Relaxed structures from a DFT study of a Si vacancy near the interface of SiO2 on Si(110)

They can include metastable forms and reference structures, such as a clean host or a free molecule. Learned potentials proposed many of the starting structures, and made any amorphous part.

A periodic cell (H6O73Si151, charge -3, net moment 1 μB), relaxed in HSE06:
230
Lattice="10.8886 0 0 0 11.5491 0 -0.1241 0.8352 31.0585" pbc="T T T"
Si 1.552 4.097 0.591
Si 1.542 0.321 0.696
Si 7.987 2.175 0.717
Si 2.907 6.047 0.744
Si 8.004 6.096 0.695
Si 2.944 2.209 0.841
Si 1.483 7.904 0.753
Si 2.772 9.877 0.799
Si 6.665 0.238 0.914
Si 6.726 4.143 0.938
Si 6.721 8.046 0.909
Si 8.095 9.945 0.869
Si 9.53 2.208 2.546
Si 0.066 4.115 2.488
Si 9.56 6.046 2.509
Si 0.051 0.313 2.557
Si 0.039 7.964 2.621
Si 9.582 9.918 2.675
Si 4.118 6.037 2.76
Si 5.422 7.997 2.824
Si 4.048 9.899 2.776
Si 5.404 0.268 2.857
Si 4.102 2.218 2.851
Si 5.461 4.123 2.879
Si 1.326 4.129 4.528
Si 8.22 6.039 4.516
Si 1.334 0.292 4.567
Si 8.289 2.203 4.638
Si 2.711 6.03 4.627
Si 1.361 7.97 4.603
Si 6.87 7.975 4.646
Si 8.213 9.915 4.61
Si 6.877 0.307 4.676
Si 2.691 2.213 4.682
Si 6.895 4.101 4.7
Si 2.692 9.92 4.66
Si 10.853 4.081 6.449
Si 10.857 0.332 6.48
Si 4.141 5.997 6.528
Si 9.53 6.034 6.48
Si 5.44 7.971 6.523
Si 10.859 7.975 6.503
Si 4.139 9.947 6.539
Si 9.537 9.925 6.542
Si 5.562 0.323 6.639
Si 4.13 2.207 6.559
Si 9.45 2.207 6.741
Si 5.574 4.078 6.654
Si 1.325 0.279 8.401
Si 2.69 2.208 8.415
Si 1.316 4.132 8.379
Si 2.703 6.037 8.392
Si 8.11 6.028 8.383
Si 1.365 7.977 8.399
Si 6.794 7.978 8.428
Si 2.704 9.915 8.412
Si 8.105 9.93 8.425
Si 7.004 0.469 8.553
Si 7.014 3.941 8.566
Si 8.804 2.206 9.39
Si 10.637 3.945 10.144
Si 10.638 0.459 10.162
Si 9.533 6.031 10.247
Si 4.065 2.199 10.316
Si 5.423 4.136 10.299
Si 4.051 6.045 10.308
Si -0.037 7.976 10.303
Si 5.398 7.976 10.333
Si 4.049 9.906 10.334
Si 9.535 9.924 10.28
Si 5.422 11.811 10.292
Si 8.133 2.196 11.882
Si 1.211 4.104 12.051
Si 8.118 6.039 12.144
Si 1.208 11.851 12.077
Si 2.609 2.201 12.165
Si 6.767 4.097 12.211
Si 2.622 6.019 12.175
Si 1.32 7.981 12.222
Si 6.779 7.986 12.241
Si 2.623 9.942 12.21
Si 8.129 9.915 12.177
Si 6.768 11.845 12.204
Si 9.439 2.192 13.889
Si 10.814 4.103 14.024
Si 4.016 2.184 14.055
Si 5.366 4.114 14.099
Si 4.029 6.061 14.074
Si 9.468 6.054 14.06
Si 5.362 7.997 14.145
Si 10.827 7.977 14.138
Si 9.466 9.899 14.111
Si 5.379 11.827 14.098
Si 10.817 11.838 14.06
Si 3.987 9.919 14.156
Si 8.19 2.202 15.884
Si 1.41 4.1 15.868
Si 8.03 6.053 15.921
Si 2.733 2.166 16.002
Si 6.754 4.085 15.989
Si 2.672 6.061 15.978
Si 8.033 9.908 15.99
Si 1.277 11.858 16.012
Si 6.749 11.865 16.004
Si 1.261 7.968 16.1
Si 6.655 7.989 16.135
Si 2.623 9.904 16.11
Si 9.456 5.933 17.738
Si 9.597 2.333 17.807
Si 0.139 4.195 17.775
Si 4.09 2.182 17.941
Si 5.442 4.098 17.942
Si 4.001 5.963 17.909
Si 10.626 7.964 17.935
Si 9.372 9.974 17.888
Si 5.427 11.796 17.947
Si 10.805 11.829 17.949
Si 5.233 7.937 18.106
Si 3.94 9.985 18.095
O 8.554 2.748 19.033
H 3.207 2.199 19.147
O 8.568 5.502 19.079
O 0.954 4.338 19.233
O 6.342 4.122 19.347
O 3.105 5.874 19.297
O 8.511 10.119 19.306
O 0.806 11.624 19.337
O 6.36 11.687 19.316
O 3.088 10.313 19.499
Si 7.932 4.119 19.625
O 6.023 7.674 19.567
Si 1.866 5.314 20.146
Si 0.248 7.92 20.204
Si 7.397 10.844 20.205
Si 1.71 10.672 20.279
O 1.026 6.575 20.709
O 1.015 9.272 20.68
H 9.836 7.926 20.903
Si 6.085 8.181 21.084
O 6.666 9.687 21.077
O 8.289 4.08 21.19
O 8.042 11.884 21.274
O 2.409 4.503 21.437
O 1.869 11.452 21.691
O 4.619 8.235 21.791
O 6.946 7.201 22.078
O 3 2.089 22.343
O 4.872 3.941 22.311
Si 3.274 3.673 22.485
Si 8.681 4.574 22.648
O 9.145 6.131 22.745
Si 7.65 0.814 22.759
O 6.548 1.986 22.764
Si 2.001 0.952 22.903
O 9.898 3.697 23.227
Si 6.023 3.4 23.322
Si 8.08 7.245 23.252
O 0.63 1.655 23.413
Si 4.446 8.337 23.392
O 8.405 8.837 23.421
O 7.301 4.376 23.498
O 6.982 11.136 23.54
O 8.96 1.268 23.564
O 3.22 9.293 23.772
Si 10.145 2.277 23.961
O 2.893 4.033 24.031
O 4.09 6.87 23.999
O 5.825 8.893 24.049
Si 7.229 9.693 24.173
O 2.626 11.767 24.212
H 0.412 9.146 24.704
O 0.801 10.019 24.667
O 5.31 3.277 24.78
O 7.859 6.824 24.826
Si 2.395 10.263 24.767
Si 3.864 3.786 25.314
Si 3.588 6.697 25.533
O 10.082 2.53 25.567
O 1.989 6.964 25.65
O 7.637 9.924 25.717
O 10.292 7.152 25.956
O 9.073 4.878 26.148
O 3.974 5.221 26.063
Si 8.81 6.471 26.097
O 3.265 2.667 26.293
O 2.925 10.044 26.287
H 6.712 12.241 26.27
O 4.358 7.829 26.373
Si 9.475 3.437 26.77
Si 0.811 7.037 26.758
Si 6.828 10.871 26.771
O 5.374 10.234 26.953
Si 4.112 9.267 27.077
O 8.121 7.037 27.438
O 8.163 2.801 27.475
O 1.427 1.294 27.627
Si 2.698 2.277 27.75
O 0.903 5.761 27.705
O 1.035 8.305 27.712
O 10.532 3.586 27.985
O 7.56 10.86 28.201
O 9.929 12.015 28.403
O 2.224 3.641 28.479
O 3.814 1.51 28.629
Si 0.839 4.456 28.636
O 3.909 8.901 28.635
O 9.741 9.422 28.564
O 7.415 4.96 28.727
Si 7.49 3.367 28.849
Si 7.428 6.555 28.823
Si 0.604 12.111 28.812
O 5.967 2.86 28.914
O 5.914 7.128 28.881
Si 0.414 9.175 28.914
O 1.175 10.602 28.943
Si 8.979 10.804 28.931
Si 4.789 7.998 29.673
Si 4.839 2.077 29.754
O 8.301 6.992 30.117
O 0.747 1.314 30.227
O 8.341 2.942 30.158
O 0.618 4.844 30.178
O 0.554 8.509 30.364
O 3.774 7.023 30.463
O 8.834 10.896 30.517
O 5.56 0.924 30.615
O 3.999 3.046 30.724
O 5.573 8.991 30.661
H 3.568 10.709 30.696
H 5.644 5.026 30.859

A periodic cell (H6O73Si151, charge -3, net moment 1 μB), relaxed in HSE06:
230
Lattice="10.8886 0 0 0 11.5491 0 -0.1241 0.8352 31.0585" pbc="T T T"
Si 1.498 4.096 0.598
Si 1.48 0.321 0.705
Si 7.916 2.171 0.705
Si 2.844 6.052 0.739
Si 7.934 6.091 0.692
Si 1.414 7.904 0.741
Si 2.887 2.204 0.842
Si 2.703 9.874 0.802
Si 6.599 0.229 0.896
Si 6.651 4.139 0.909
Si 6.653 8.041 0.917
Si 8.031 9.939 0.864
Si 9.463 2.212 2.527
Si -0.003 4.121 2.5
Si 9.482 6.045 2.51
Si 10.866 0.312 2.572
Si 10.845 7.965 2.603
Si 9.506 9.918 2.676
Si 5.327 0.261 2.829
Si 5.383 4.129 2.845
Si 4.038 6.041 2.761
Si 5.35 7.998 2.837
Si 3.968 9.896 2.784
Si 4.032 2.218 2.856
Si 8.154 6.048 4.526
Si 1.248 0.299 4.597
Si 6.791 0.289 4.645
Si 8.172 2.206 4.577
Si 1.24 4.127 4.558
Si 2.611 6.046 4.618
Si 1.262 7.973 4.583
Si 8.147 9.909 4.621
Si 2.604 2.215 4.679
Si 6.806 4.122 4.665
Si 6.788 7.978 4.668
Si 2.594 9.912 4.659
Si 5.393 0.288 6.542
Si 5.398 4.128 6.55
Si 10.804 4.104 6.524
Si 4.008 6.036 6.526
Si 9.475 6.048 6.49
Si 10.823 7.976 6.524
Si 10.807 0.311 6.556
Si 4.012 2.211 6.562
Si 9.409 2.204 6.615
Si 5.369 7.979 6.562
Si 4.005 9.925 6.551
Si 9.484 9.913 6.55
Si 6.774 0.326 8.437
Si 6.776 4.086 8.439
Si 2.634 6.013 8.447
Si 8.109 6.037 8.416
Si 1.341 7.982 8.424
Si 1.217 0.327 8.539
Si 2.64 2.21 8.476
Si 1.217 4.095 8.512
Si 6.773 7.98 8.454
Si 8.109 9.925 8.457
Si 2.635 9.953 8.481
Si 8.181 2.206 8.68
Si 4.075 2.201 10.342
Si 4.068 6.043 10.321
Si 9.536 6.031 10.305
Si -0.034 7.978 10.324
Si 9.537 9.925 10.341
Si 10.64 3.944 10.419
Si 5.442 4.131 10.36
Si 5.409 7.978 10.367
Si 4.067 9.915 10.356
Si 5.444 11.822 10.365
Si 10.64 0.46 10.455
Si 8.847 2.199 11.288
Si 7.022 0.457 12.11
Si 7.026 3.944 12.097
Si 2.673 2.204 12.224
Si 1.325 4.148 12.172
Si 2.709 6.05 12.221
Si 8.127 6.033 12.179
Si 1.361 7.983 12.239
Si 8.133 9.927 12.215
Si 1.327 11.81 12.209
Si 6.815 7.988 12.27
Si 2.71 9.911 12.268
Si 9.529 2.191 13.77
Si 5.542 4.075 13.989
Si 5.546 11.852 13.996
Si 4.145 2.18 14.056
Si -0.004 4.09 14.099
Si 4.165 6.03 14.069
Si 9.533 6.046 14.072
Si 9.53 9.909 14.124
Si -0.002 11.851 14.138
Si -0.01 7.978 14.155
Si 5.437 7.994 14.18
Si 4.12 9.942 14.167
Si 8.298 2.201 15.807
Si 1.515 4.099 15.898
Si 6.846 4.071 15.944
Si 8.103 6.05 15.935
Si 2.837 2.161 15.997
Si 2.776 6.051 15.959
Si 8.107 9.914 16.008
Si 6.836 11.879 15.963
Si 1.363 7.967 16.084
Si 2.726 9.909 16.109
Si 1.375 11.851 16.052
Si 6.736 7.99 16.159
Si 9.546 5.934 17.737
Si 9.672 2.337 17.769
Si 0.221 4.19 17.778
Si 4.183 2.182 17.937
Si 5.528 4.098 17.901
Si 4.078 5.956 17.897
Si 10.717 7.968 17.921
Si 9.456 9.978 17.898
Si 5.513 11.796 17.915
Si -0.005 11.839 17.964
Si 5.294 7.937 18.112
Si 4.017 9.993 18.103
O 8.632 2.756 19.002
H 3.303 2.205 19.146
O 8.679 5.506 19.098
O 6.43 4.143 19.304
O 0.995 4.329 19.259
O 3.173 5.835 19.278
O 8.607 10.107 19.333
O 6.46 11.675 19.277
O 0.857 11.645 19.373
O 3.154 10.341 19.5
Si 8.014 4.122 19.607
O 6.072 7.658 19.578
Si 1.928 5.311 20.138
Si 0.325 7.925 20.191
Si 7.468 10.834 20.197
Si 1.774 10.682 20.287
O 1.114 6.588 20.701
O 1.089 9.275 20.68
H 9.914 7.921 20.894
Si 6.12 8.184 21.085
O 6.714 9.685 21.068
O 8.326 4.066 21.185
O 8.077 11.88 21.283
O 2.455 4.509 21.441
O 1.92 11.444 21.715
O 4.651 8.247 21.792
O 6.965 7.199 22.089
O 4.903 3.933 22.323
O 3.022 2.092 22.361
Si 3.304 3.674 22.489
Si 8.705 4.561 22.646
Si 7.671 0.8 22.766
O 6.56 1.965 22.786
O 9.161 6.121 22.762
Si 2.025 0.954 22.917
O 9.922 3.691 23.237
Si 6.045 3.385 23.337
Si 8.092 7.233 23.262
O 0.649 1.648 23.431
Si 4.462 8.338 23.39
O 8.427 8.822 23.45
O 7.329 4.353 23.501
O 7.008 11.119 23.546
O 8.976 1.26 23.578
O 3.24 9.3 23.771
Si 10.16 2.271 23.97
O 2.911 4.043 24.032
O 4.082 6.875 23.998
O 5.837 8.882 24.062
Si 7.243 9.68 24.187
O 2.642 11.775 24.236
H 0.447 9.128 24.517
O 0.808 10.004 24.641
O 5.321 3.275 24.796
O 7.837 6.808 24.831
Si 2.399 10.263 24.757
Si 3.871 3.789 25.317
Si 3.576 6.695 25.529
O 10.075 2.528 25.58
O 1.974 6.952 25.654
O 7.626 9.918 25.738
O 10.266 7.137 25.959
O 3.975 5.224 26.067
Si 8.783 6.462 26.102
O 9.041 4.869 26.16
O 3.244 2.68 26.295
O 2.9 10.04 26.288
H 6.676 12.234 26.258
O 4.339 7.826 26.376
Si 9.447 3.429 26.774
Si 0.788 7.037 26.753
Si 6.799 10.87 26.771
O 5.348 10.228 26.962
Si 4.084 9.263 27.076
O 8.089 7.032 27.442
O 8.129 2.795 27.475
O 1.381 1.307 27.629
Si 2.657 2.287 27.741
O 0.874 5.769 27.716
O 1.001 8.312 27.702
O 10.493 3.589 27.999
O 7.515 10.877 28.211
O 9.884 12.025 28.416
O 2.187 3.646 28.484
O 3.766 1.51 28.622
Si 0.801 4.462 28.64
O 3.865 8.896 28.634
O 9.699 9.432 28.552
O 7.378 4.958 28.732
Si 7.446 3.364 28.84
Si 7.387 6.554 28.821
Si 0.562 12.119 28.812
O 5.919 2.868 28.912
O 5.871 7.125 28.889
Si 0.372 9.182 28.897
O 1.133 10.61 28.94
Si 8.936 10.809 28.933
Si 4.789 2.076 29.744
Si 4.737 7.991 29.672
O 8.251 6.996 30.123
O 0.698 1.316 30.234
O 8.288 2.932 30.156
O 0.571 4.843 30.185
O 0.5 8.512 30.348
O 3.717 7.019 30.463
O 8.787 10.881 30.524
O 5.512 0.913 30.591
O 3.949 3.03 30.732
O 5.506 8.987 30.671
H 3.507 10.714 30.706
H 5.582 5.022 30.821

A periodic cell (H6O73Si151), relaxed in HSE06:
230
Lattice="10.8886 0 0 0 11.5491 0 -0.1241 0.8352 31.0585" pbc="T T T"
Si 1.528 4.089 0.577
Si 1.515 0.324 0.679
Si 7.935 2.176 0.737
Si 2.875 6.044 0.725
Si 7.968 6.104 0.675
Si 1.456 7.903 0.72
Si 2.918 2.205 0.825
Si 2.737 9.878 0.778
Si 8.062 9.941 0.843
Si 6.63 0.229 0.902
Si 6.688 4.152 0.911
Si 6.678 8.046 0.895
Si 0.031 4.118 2.485
Si 9.529 6.048 2.487
Si 0.015 0.311 2.551
Si 9.5 2.208 2.586
Si 0.007 7.965 2.591
Si 9.552 9.917 2.649
Si 5.359 0.269 2.835
Si 4.066 2.221 2.839
Si 5.421 4.126 2.847
Si 4.073 6.037 2.752
Si 5.376 8.001 2.818
Si 4.001 9.903 2.764
Si 1.272 4.123 4.532
Si 8.198 6.049 4.489
Si 1.284 0.303 4.564
Si 6.836 0.285 4.643
Si 2.656 6.038 4.613
Si 1.311 7.971 4.574
Si 6.845 7.98 4.622
Si 2.637 9.918 4.643
Si 8.191 9.912 4.583
Si 2.64 2.218 4.657
Si 8.208 2.205 4.669
Si 6.856 4.127 4.663
Si 5.448 0.297 6.532
Si 10.838 0.3 6.516
Si 4.077 2.212 6.515
Si 5.463 4.115 6.544
Si 10.838 4.12 6.497
Si 4.091 6.049 6.497
Si 9.496 6.05 6.458
Si 5.447 7.978 6.513
Si 10.839 7.976 6.489
Si 4.08 9.911 6.514
Si 9.505 9.913 6.519
Si 9.474 2.207 6.76
Si 1.37 0.291 8.383
Si 2.714 2.221 8.409
Si 1.363 4.149 8.374
Si 8.133 6.045 8.384
Si 2.711 6.077 8.39
Si 1.329 7.98 8.388
Si 6.787 7.98 8.441
Si 2.701 9.883 8.419
Si 8.125 9.917 8.42
Si 6.764 0.293 8.484
Si 6.78 4.121 8.495
Si 8.115 2.193 8.892
Si 0.038 0.304 10.294
Si 4.049 2.207 10.33
Si 0 4.034 10.262
Si 5.353 4.171 10.334
Si 9.519 5.989 10.272
Si 4.031 6.099 10.316
Si -0.017 7.973 10.313
Si 4.024 9.87 10.346
Si 9.51 9.961 10.309
Si 5.346 11.786 10.331
Si 5.426 7.982 10.352
Si 8.11 2.184 11.691
Si 2.682 2.216 12.227
Si 6.79 4.115 12.165
Si 1.345 4.153 12.165
Si 8.144 6.044 12.171
Si 2.695 6.08 12.224
Si 8.148 9.916 12.214
Si 1.35 11.828 12.218
Si 6.777 11.831 12.167
Si 1.314 7.984 12.253
Si 6.802 7.988 12.258
Si 2.689 9.883 12.264
Si 9.486 2.197 13.759
Si -0.046 4.113 14.043
Si 4.08 2.19 14.099
Si 5.431 4.105 14.101
Si 4.108 6.074 14.098
Si 9.493 6.057 14.085
Si 9.491 9.904 14.141
Si -0.048 11.84 14.094
Si 5.431 11.839 14.104
Si -0.043 7.981 14.168
Si 5.431 8.001 14.188
Si 4.053 9.914 14.19
Si 8.232 2.209 15.801
Si 1.449 4.097 15.878
Si 8.062 6.058 15.942
Si 2.775 2.17 16.03
Si 6.802 4.086 15.993
Si 2.712 6.058 15.975
Si 8.07 9.917 16.019
Si 1.311 11.87 16.037
Si 6.797 11.876 16.001
Si 1.304 7.971 16.11
Si 2.659 9.916 16.123
Si 6.702 7.997 16.176
Si 9.499 5.945 17.748
Si 9.639 2.344 17.762
Si 0.176 4.205 17.781
Si 4.029 5.962 17.917
Si 10.671 7.969 17.946
Si 9.416 9.975 17.913
Si 4.131 2.186 17.969
Si 5.477 4.102 17.953
Si -0.055 11.837 17.969
Si 5.471 11.805 17.951
Si 5.25 7.941 18.131
Si 3.974 10 18.114
O 8.542 2.767 18.926
O 8.606 5.511 19.072
H 3.237 2.2 19.163
O 0.982 4.335 19.227
O 6.379 4.147 19.342
O 3.124 5.86 19.283
O 8.553 10.108 19.317
O 0.84 11.646 19.34
O 6.427 11.684 19.285
O 3.118 10.349 19.494
Si 7.972 4.122 19.617
O 6.032 7.666 19.573
Si 1.893 5.308 20.157
Si 0.283 7.925 20.224
Si 7.434 10.838 20.218
Si 1.741 10.692 20.297
O 1.056 6.575 20.701
O 1.056 9.279 20.659
H 9.861 7.936 20.898
Si 6.09 8.178 21.099
O 6.675 9.683 21.056
O 8.375 4.038 21.16
O 8.068 11.883 21.275
O 2.427 4.494 21.434
O 1.883 11.456 21.704
O 4.619 8.239 21.786
O 6.952 7.193 22.073
O 3.006 2.086 22.343
O 4.883 3.931 22.297
Si 3.289 3.666 22.491
Si 8.71 4.561 22.636
O 9.151 6.125 22.719
Si 7.662 0.808 22.766
O 6.553 1.972 22.751
Si 2.012 0.956 22.923
O 9.917 3.699 23.248
Si 6.033 3.389 23.31
Si 8.085 7.229 23.252
O 0.639 1.652 23.426
O 7.312 4.367 23.45
Si 4.44 8.335 23.392
O 8.406 8.82 23.43
O 6.998 11.121 23.53
O 8.966 1.271 23.57
O 3.214 9.291 23.768
Si 10.154 2.272 23.975
O 2.907 4.034 24.031
O 4.083 6.868 23.994
O 5.823 8.887 24.042
Si 7.23 9.681 24.177
O 2.639 11.767 24.224
H 0.399 9.159 24.657
O 0.795 10.029 24.654
O 5.326 3.278 24.773
O 7.857 6.793 24.819
Si 2.389 10.26 24.764
Si 3.881 3.788 25.311
Si 3.59 6.691 25.53
O 10.079 2.514 25.584
O 1.989 6.95 25.658
O 7.616 9.918 25.726
O 10.284 7.127 25.959
O 3.988 5.219 26.065
Si 8.802 6.45 26.092
O 9.051 4.857 26.165
O 3.27 2.675 26.296
O 2.907 10.033 26.288
H 6.675 12.238 26.256
O 4.359 7.824 26.371
Si 9.47 3.422 26.779
Si 0.806 7.031 26.753
Si 6.8 10.873 26.766
O 5.354 10.229 26.984
Si 4.095 9.258 27.071
O 8.105 7.022 27.433
O 8.169 2.787 27.515
O 1.424 1.298 27.636
Si 2.692 2.286 27.742
O 0.9 5.774 27.732
O 1.014 8.312 27.7
O 10.53 3.58 27.995
O 7.535 10.883 28.202
O 9.912 12.024 28.406
O 2.219 3.639 28.499
O 3.808 1.52 28.63
Si 0.832 4.456 28.632
O 3.876 8.877 28.633
O 9.715 9.429 28.563
O 7.441 4.957 28.792
Si 7.423 6.554 28.818
Si 0.588 12.115 28.804
Si 7.507 3.363 28.878
O 5.903 7.11 28.901
Si 0.39 9.179 28.893
Si 8.956 10.814 28.914
O 5.981 2.867 28.965
O 1.153 10.606 28.965
Si 4.762 7.981 29.657
Si 4.827 2.077 29.75
O 8.285 7.022 30.122
O 0.714 1.318 30.232
O 8.346 2.937 30.212
O 0.593 4.832 30.186
O 0.523 8.505 30.352
O 3.759 7.003 30.472
O 8.807 10.9 30.513
O 5.525 0.91 30.622
O 3.994 3.038 30.745
O 5.523 8.982 30.668
H 3.558 10.72 30.697
H 5.596 5.023 30.846

A periodic cell (H6O73Si151, charge +1, net moment 1 μB), relaxed in HSE06:
230
Lattice="10.8886 0 0 0 11.5491 0 -0.1241 0.8352 31.0585" pbc="T T T"
Si 1.529 4.092 0.563
Si 1.515 0.324 0.66
Si 7.933 2.175 0.713
Si 2.875 6.046 0.71
Si 7.967 6.103 0.664
Si 1.455 7.904 0.706
Si 2.918 2.206 0.812
Si 2.735 9.877 0.76
Si 8.065 9.94 0.83
Si 6.632 0.227 0.889
Si 6.687 4.151 0.898
Si 6.682 8.046 0.884
Si 0.014 0.31 2.532
Si 0.03 4.121 2.469
Si 9.527 6.051 2.478
Si 9.503 2.209 2.552
Si 0.008 7.964 2.582
Si 9.552 9.915 2.639
Si 4.077 6.04 2.736
Si 4.002 9.901 2.746
Si 5.356 0.267 2.821
Si 4.066 2.221 2.829
Si 5.419 4.127 2.833
Si 5.377 8.002 2.805
Si 1.292 0.301 4.538
Si 1.28 4.126 4.508
Si 8.192 6.053 4.479
Si 6.832 0.283 4.629
Si 2.642 2.218 4.647
Si 8.199 2.205 4.614
Si 2.663 6.036 4.597
Si 1.316 7.97 4.561
Si 6.833 7.983 4.617
Si 2.638 9.917 4.625
Si 8.186 9.909 4.57
Si 6.852 4.129 4.65
Si 9.494 6.057 6.443
Si 5.449 0.302 6.523
Si 10.836 0.289 6.479
Si 4.07 2.214 6.515
Si 5.47 4.11 6.54
Si 10.839 4.129 6.464
Si 4.087 6.044 6.488
Si 5.427 7.981 6.507
Si 10.848 7.974 6.476
Si 4.067 9.925 6.505
Si 9.505 9.903 6.502
Si 9.491 2.208 6.671
Si 1.351 4.147 8.349
Si 1.349 0.311 8.357
Si 2.712 2.227 8.419
Si 2.714 6.07 8.387
Si 8.129 6.058 8.366
Si 1.334 7.981 8.38
Si 6.763 7.976 8.429
Si 2.697 9.889 8.425
Si 8.119 9.898 8.396
Si 6.781 0.287 8.474
Si 6.801 4.12 8.49
Si 8.162 2.186 8.758
Si 4.058 2.207 10.33
Si 0.024 4.216 10.267
Si 5.379 4.16 10.334
Si 4.037 6.085 10.317
Si 9.488 6.075 10.273
Si 0.009 7.975 10.316
Si 4.032 9.886 10.346
Si 9.466 9.884 10.311
Si 0.084 11.644 10.3
Si 5.372 11.799 10.33
Si 5.419 7.981 10.354
Si 8.172 2.174 11.803
Si 2.682 2.222 12.22
Si 6.818 4.112 12.166
Si 1.337 4.154 12.197
Si 2.702 6.074 12.229
Si 8.143 6.058 12.191
Si 8.144 9.897 12.241
Si 1.337 11.842 12.249
Si 6.799 11.828 12.173
Si 1.322 7.985 12.266
Si 6.779 7.985 12.272
Si 2.692 9.886 12.264
Si 9.509 2.2 13.846
Si 4.078 2.191 14.1
Si -0.04 4.124 14.082
Si 5.445 4.097 14.103
Si 4.11 6.067 14.106
Si 9.495 6.065 14.103
Si -0.045 11.829 14.135
Si 5.439 11.845 14.11
Si -0.031 7.98 14.187
Si 5.418 8.003 14.198
Si 4.048 9.925 14.202
Si 9.494 9.895 14.161
Si 8.227 2.208 15.855
Si 1.459 4.101 15.907
Si 2.782 2.171 16.04
Si 6.8 4.09 16.009
Si 2.723 6.057 15.99
Si 8.06 6.062 15.954
Si 8.07 9.914 16.036
Si 6.796 11.873 16.013
Si 1.312 7.97 16.129
Si 2.667 9.916 16.142
Si 1.321 11.867 16.065
Si 6.695 7.999 16.185
Si 9.643 2.343 17.803
Si 0.178 4.205 17.806
Si 9.5 5.947 17.762
Si 4.032 5.967 17.936
Si 9.421 9.972 17.93
Si 4.135 2.184 17.981
Si 5.474 4.105 17.973
Si 10.678 7.967 17.966
Si -0.052 11.835 17.995
Si 5.473 11.803 17.966
Si 5.256 7.942 18.15
Si 3.982 9.998 18.134
O 8.548 2.77 18.961
O 8.598 5.514 19.076
H 3.229 2.197 19.165
O 0.984 4.337 19.247
O 3.109 5.878 19.286
O 8.556 10.102 19.328
O 6.444 11.689 19.284
O 6.38 4.145 19.354
O 0.848 11.64 19.356
O 3.122 10.345 19.505
Si 7.971 4.128 19.642
O 6.047 7.667 19.58
Si 1.895 5.311 20.178
Si 7.439 10.841 20.231
Si 0.285 7.925 20.251
Si 1.749 10.69 20.318
O 1.051 6.572 20.723
O 1.063 9.277 20.674
H 9.857 7.943 20.91
Si 6.097 8.18 21.111
O 6.669 9.69 21.058
O 8.376 4.06 21.179
O 8.077 11.887 21.279
O 2.45 4.497 21.44
O 1.899 11.46 21.715
O 4.623 8.234 21.788
O 6.967 7.198 22.075
O 3.028 2.088 22.344
O 4.902 3.938 22.309
Si 3.31 3.667 22.502
Si 8.721 4.573 22.658
O 9.165 6.137 22.735
Si 7.678 0.814 22.775
O 6.575 1.985 22.759
Si 2.031 0.965 22.933
Si 6.049 3.396 23.326
O 9.931 3.704 23.252
Si 8.094 7.24 23.261
O 0.66 1.666 23.428
Si 4.444 8.338 23.396
O 8.413 8.831 23.435
O 7.326 4.377 23.473
O 7.006 11.129 23.535
O 8.99 1.269 23.567
O 3.218 9.294 23.767
Si 10.171 2.276 23.977
O 2.92 4.034 24.038
O 4.092 6.87 23.998
O 5.829 8.893 24.037
Si 7.234 9.689 24.183
O 2.655 11.773 24.232
H 0.397 9.174 24.647
O 0.797 10.043 24.643
O 5.337 3.279 24.785
O 7.858 6.805 24.825
Si 2.392 10.264 24.764
Si 3.893 3.791 25.32
Si 3.599 6.693 25.533
O 10.091 2.516 25.585
O 1.998 6.953 25.658
O 7.612 9.924 25.734
O 10.29 7.131 25.955
O 3.997 5.223 26.072
Si 8.809 6.455 26.091
O 9.057 4.861 26.159
O 3.278 2.679 26.303
O 2.9 10.03 26.29
H 6.677 12.248 26.262
O 4.367 7.829 26.373
Si 0.812 7.032 26.749
Si 9.473 3.425 26.772
Si 6.795 10.881 26.769
O 5.346 10.243 26.984
Si 4.093 9.264 27.069
O 8.115 7.022 27.435
O 8.165 2.792 27.498
O 1.42 1.296 27.626
Si 2.689 2.284 27.741
O 0.905 5.772 27.725
O 1.017 8.309 27.702
O 10.522 3.582 27.997
O 7.525 10.884 28.21
O 9.907 12.025 28.396
O 2.214 3.633 28.506
O 3.797 1.512 28.636
Si 0.829 4.456 28.625
O 3.875 8.882 28.633
O 9.71 9.428 28.556
O 7.428 4.957 28.791
Si 7.426 6.554 28.811
Si 0.582 12.115 28.792
Si 7.501 3.362 28.86
O 5.909 7.119 28.901
Si 0.384 9.179 28.886
Si 8.953 10.814 28.905
O 5.978 2.858 28.955
O 1.146 10.606 28.967
Si 4.763 7.986 29.649
Si 4.826 2.072 29.743
O 8.291 7.016 30.119
O 0.708 1.321 30.222
O 8.343 2.934 30.194
O 0.588 4.837 30.182
O 0.512 8.505 30.349
O 3.762 7.003 30.466
O 8.817 10.901 30.509
O 5.521 0.905 30.619
O 4.003 3.037 30.747
O 5.516 8.985 30.67
H 3.563 10.717 30.687
H 5.586 5.027 30.841
